Relaxed crystal structures

Pd2SiSe4 (I41/amd), relaxed in r2SCAN+rVV10:
{"group": "I4_1/amd", "origin": 2, "cell": {"a": 6.958, "c": 12.084}, "sites": [["Pd", "8d", 0, 0, 0.5], ["Si", "4a", 0, 0.75, 0.125], ["Se", "16h", 0, 0.5067, 0.263]]}

Pt2SnSiSe2 (P21), relaxed in r2SCAN+rVV10:
{"group": "P2_1", "cell": {"a": 6.195, "b": 6.076, "c": 6.122, "beta": 87.92}, "sites": [["Pt", "2a", 0.2534, 0.01, 0.0262], ["Pt", "2a", 0.7726, 0.9804, 0.4946], ["Si", "2a", 0.8677, 0.6087, 0.6093], ["Sn", "2a", 0.1165, 0.6201, 0.1253], ["Se", "2a", 0.6413, 0.3824, 0.3825], ["Se", "2a", 0.3733, 0.3813, 0.8779]]}

Pt2SnSiSe2 (R3), relaxed in r2SCAN+rVV10:
{"group": "R3", "cell": {"a": 8.661, "c": 21.251}, "sites": [["Pt", "3a", 0, 0, 0.0075], ["Pt", "3a", 0, 0, 0.4976], ["Pt", "9b", 0.8339, 0.6751, 0.1605], ["Pt", "9b", 0.8132, 0.6491, 0.6688], ["Si", "3a", 0, 0, 0.3107], ["Si", "9b", 0.2426, 0.9892, 0.0636], ["Sn", "3a", 0, 0, 0.8056], ["Sn", "9b", 0.245, 0.9876, 0.5635], ["Se", "3a", 0, 0, 0.1943], ["Se", "3a", 0, 0, 0.6841], ["Se", "9b", 0.0955, 0.6882, 0.1008], ["Se", "9b", 0.0768, 0.6581, 0.6048]]}

Au4SiSe4 (I-42m), relaxed in r2SCAN+rVV10:
{"group": "I-42m", "cell": {"a": 6.802, "c": 9.232}, "sites": [["Au", "8g", 0.2957, 0, 0.5], ["Si", "2a", 0, 0, 0], ["Se", "8i", 0.1945, 0.1945, 0.1502]]}

Ag2Au2SiSe4 (I222), relaxed in r2SCAN+rVV10:
{"group": "I222", "cell": {"a": 6.639, "b": 7.016, "c": 9.034}, "sites": [["Ag", "4f", 0.2871, 0, 0.5], ["Au", "4h", 0.5, 0.1996, 0], ["Si", "2a", 0, 0, 0], ["Se", "8k", 0.1924, 0.1889, 0.1547]]}

Ag2Au2SiSe4 (C2), relaxed in r2SCAN+rVV10:
{"group": "I2", "cell": {"a": 6.91, "b": 9.123, "c": 6.542, "beta": 92.96}, "sites": [["Ag", "4c", 0.0371, 0.454, 0.2853], ["Au", "4c", 0.2092, 0.0533, 0.5106], ["Si", "2a", 0, 0.0481, 0], ["Se", "4c", 0.2191, 0.192, 0.1858], ["Se", "4c", 0.8287, 0.8882, 0.1958]]}

PdAu2SiSe4 (Ibam), relaxed in r2SCAN+rVV10:
{"group": "Ibam", "cell": {"a": 9.227, "b": 6.463, "c": 12.894}, "sites": [["Pd", "4c", 0, 0, 0], ["Au", "8i", 0, 0.5, 0.1284], ["Si", "4a", 0, 0, 0.25], ["Se", "16k", 0.141, 0.1814, 0.1346]]}

Au4SiSe4 (Pban), relaxed in r2SCAN+rVV10:
{"group": "Pban", "origin": 1, "cell": {"a": 12.585, "b": 6.531, "c": 5.874}, "sites": [["Au", "4e", 0.25, 0.25, 0], ["Au", "4l", 0, 0.5, 0.2509], ["Si", "2a", 0, 0, 0], ["Se", "8m", 0.1037, 0.1822, 0.2548]]}

Cu2Au2SiSe4 (I222), relaxed in r2SCAN+D4:
{"group": "I222", "cell": {"a": 6.663, "b": 6.38, "c": 9.375}, "sites": [["Cu", "4f", 0.3114, 0, 0.5], ["Au", "4h", 0.5, 0.2281, 0], ["Si", "2a", 0, 0, 0], ["Se", "8k", 0.1912, 0.2096, 0.1485]]}

AgPdAuSiSe4 (Iba2), relaxed in rev-vdW-DF2:
{"group": "Iba2", "cell": {"a": 8.928, "b": 6.627, "c": 12.974}, "sites": [["Pd", "4a", 0, 0, 0], ["Ag", "4b", 0, 0.5, 0.1265], ["Au", "4b", 0, 0.5, 0.3685], ["Si", "4a", 0, 0, 0.2484], ["Se", "8c", 0.1493, 0.1748, 0.1345], ["Se", "8c", 0.1437, 0.8169, 0.3658]]}

PdAu2Si2Se6 (Pbam), relaxed in r2SCAN+rVV10:
{"group": "Pbam", "cell": {"a": 9.471, "b": 6.2, "c": 9.42}, "sites": [["Pd", "2a", 0, 0, 0], ["Au", "4f", 0, 0.5, 0.166], ["Si", "4e", 0, 0, 0.3454], ["Se", "8i", 0.1436, 0.1754, 0.1857], ["Se", "4h", 0.1143, 0.7763, 0.5]]}
